Relaxed structures: Sc4Co2Au

Films of Sc4Co2Au with (0001) faces were cut to different thicknesses. Each has the bulk's composition, and bare surfaces. Indices refer to the conventional cell of the ordered crystal (R-3m). The in-plane lattice was held at the bulk's, and all atoms relaxed.

Sc4Co2Au (R-3m), relaxed in PBEsol:
{"group": "R-3m", "cell": {"a": 4.457, "c": 21.344}, "sites": [["Au", "3a", 0, 0, 0], ["Co", "6c", 0, 0, 0.2538], ["Sc", "6c", 0, 0, 0.1317], ["Sc", "6c", 0, 0, 0.3844]]}

Sc4Co2Au (R-3m), relaxed in r2SCAN+rVV10:
{"group": "R-3m", "cell": {"a": 4.476, "c": 21.435}, "sites": [["Au", "3a", 0, 0, 0], ["Co", "6c", 0, 0, 0.2539], ["Sc", "6c", 0, 0, 0.132], ["Sc", "6c", 0, 0, 0.3848]]}

The (0001) surface of Sc4Co2Au (R-3m), 7.1 Å film, relaxed in r2SCAN:
7
Lattice="4.4927 0 0 -2.2464 3.8908 0 0 0 18.6231" pbc="T T F"
Sc 2.246 1.297 6.506
Co 0 0 7.611
Sc 0 2.594 8.262
Au 2.246 1.297 9.312
Sc 0 0 10.361
Co 0 2.594 11.012
Sc 2.246 1.297 12.117

The (0001) surface of Sc4Co2Au (R-3m), 7.1 Å film, relaxed in PBEsol:
7
Lattice="4.4572 0 0 -2.2286 3.86 0 0 0 18.6231" pbc="T T F"
Sc 2.229 1.287 6.528
Co 0 0 7.634
Sc 0 2.573 8.277
Au 2.229 1.287 9.312
Sc 0 0 10.347
Co 0 2.573 10.989
Sc 2.229 1.287 12.095

The (0001) surface of Sc4Co2Au (R-3m), 7.1 Å film, relaxed in r2SCAN+rVV10:
7
Lattice="4.4765 0 0 -2.2383 3.8768 0 0 0 18.6231" pbc="T T F"
Sc 2.238 1.292 6.504
Co 0 0 7.618
Sc 0 2.585 8.262
Au 2.238 1.292 9.312
Sc 0 0 10.361
Co 0 2.585 11.005
Sc 2.238 1.292 12.119

The (0001) surface of Sc4Co2Au (R-3m), 14.2 Å film, relaxed in r2SCAN:
14
Lattice="4.4927 0 0 -2.2464 3.8908 0 0 0 25.7375" pbc="T T F"
Sc 2.246 1.297 6.469
Co 0 0 7.595
Sc 0 2.594 8.217
Au 2.246 1.297 9.253
Sc 0 0 10.363
Co 0 2.594 11.017
Sc 2.246 1.297 12.114
Sc 0 2.594 13.624
Co 2.246 1.297 14.72
Sc 0 0 15.374
Au 0 2.594 16.485
Sc 2.246 1.297 17.521
Co 0 0 18.142
Sc 0 2.594 19.268

The (0001) surface of Sc4Co2Au (R-3m), 14.2 Å film, relaxed in PBEsol:
14
Lattice="4.4572 0 0 -2.2286 3.86 0 0 0 25.7375" pbc="T T F"
Sc 2.229 1.287 6.519
Co 0 0 7.647
Sc 0 2.573 8.26
Au 2.229 1.287 9.278
Sc 0 0 10.38
Co 0 2.573 11.03
Sc 2.229 1.287 12.113
Sc 0 2.573 13.624
Co 2.229 1.287 14.707
Sc 0 0 15.358
Au 0 2.573 16.46
Sc 2.229 1.287 17.478
Co 0 0 18.091
Sc 0 2.573 19.219

The (0001) surface of Sc4Co2Au (R-3m), 14.2 Å film, relaxed in r2SCAN+rVV10:
14
Lattice="4.4765 0 0 -2.2383 3.8768 0 0 0 25.7375" pbc="T T F"
Sc 2.238 1.292 6.479
Co 0 0 7.614
Sc 0 2.585 8.23
Au 2.238 1.292 9.265
Sc 0 0 10.377
Co 0 2.585 11.018
Sc 2.238 1.292 12.118
Sc 0 2.585 13.62
Co 2.238 1.292 14.719
Sc 0 0 15.36
Au 0 2.585 16.472
Sc 2.238 1.292 17.508
Co 0 0 18.123
Sc 0 2.585 19.258

The (0001) surface of Sc4Co2Au (R-3m), 21.3 Å film, relaxed in r2SCAN:
21
Lattice="4.4927 0 0 -2.2464 3.8908 0 0 0 32.852" pbc="T T F"
Sc 2.246 1.297 6.442
Co 0 0 7.569
Sc 0 2.594 8.19
Au 2.246 1.297 9.225
Sc 0 0 10.336
Co 0 2.594 10.988
Sc 2.246 1.297 12.087
Sc 0 2.594 13.589
Co 2.246 1.297 14.709
Sc 0 0 15.324
Au 0 2.594 16.426
Sc 2.246 1.297 17.528
Co 0 0 18.143
Sc 0 2.594 19.263
Sc 0 0 20.765
Co 0 2.594 21.864
Sc 2.246 1.297 22.516
Au 0 0 23.627
Sc 0 2.594 24.662
Co 2.246 1.297 25.283
Sc 0 0 26.41

The (0001) surface of Sc4Co2Au (R-3m), 21.3 Å film, relaxed in PBEsol:
21
Lattice="4.4572 0 0 -2.2286 3.86 0 0 0 32.852" pbc="T T F"
Sc 2.229 1.287 6.519
Co 0 0 7.648
Sc 0 2.573 8.26
Au 2.229 1.287 9.278
Sc 0 0 10.38
Co 0 2.573 11.029
Sc 2.229 1.287 12.115
Sc 0 2.573 13.616
Co 2.229 1.287 14.726
Sc 0 0 15.336
Au 0 2.573 16.426
Sc 2.229 1.287 17.516
Co 0 0 18.126
Sc 0 2.573 19.236
Sc 0 0 20.737
Co 0 2.573 21.823
Sc 2.229 1.287 22.472
Au 0 0 23.574
Sc 0 2.573 24.592
Co 2.229 1.287 25.204
Sc 0 0 26.333

The (0001) surface of Sc4Co2Au (R-3m), 21.3 Å film, relaxed in r2SCAN+rVV10:
21
Lattice="4.4765 0 0 -2.2383 3.8768 0 0 0 32.852" pbc="T T F"
Sc 2.238 1.292 6.466
Co 0 0 7.601
Sc 0 2.585 8.216
Au 2.238 1.292 9.251
Sc 0 0 10.363
Co 0 2.585 11.003
Sc 2.238 1.292 12.105
Sc 0 2.585 13.597
Co 2.238 1.292 14.721
Sc 0 0 15.324
Au 0 2.585 16.426
Sc 2.238 1.292 17.528
Co 0 0 18.131
Sc 0 2.585 19.255
Sc 0 0 20.747
Co 0 2.585 21.849
Sc 2.238 1.292 22.489
Au 0 0 23.601
Sc 0 2.585 24.636
Co 2.238 1.292 25.251
Sc 0 0 26.386
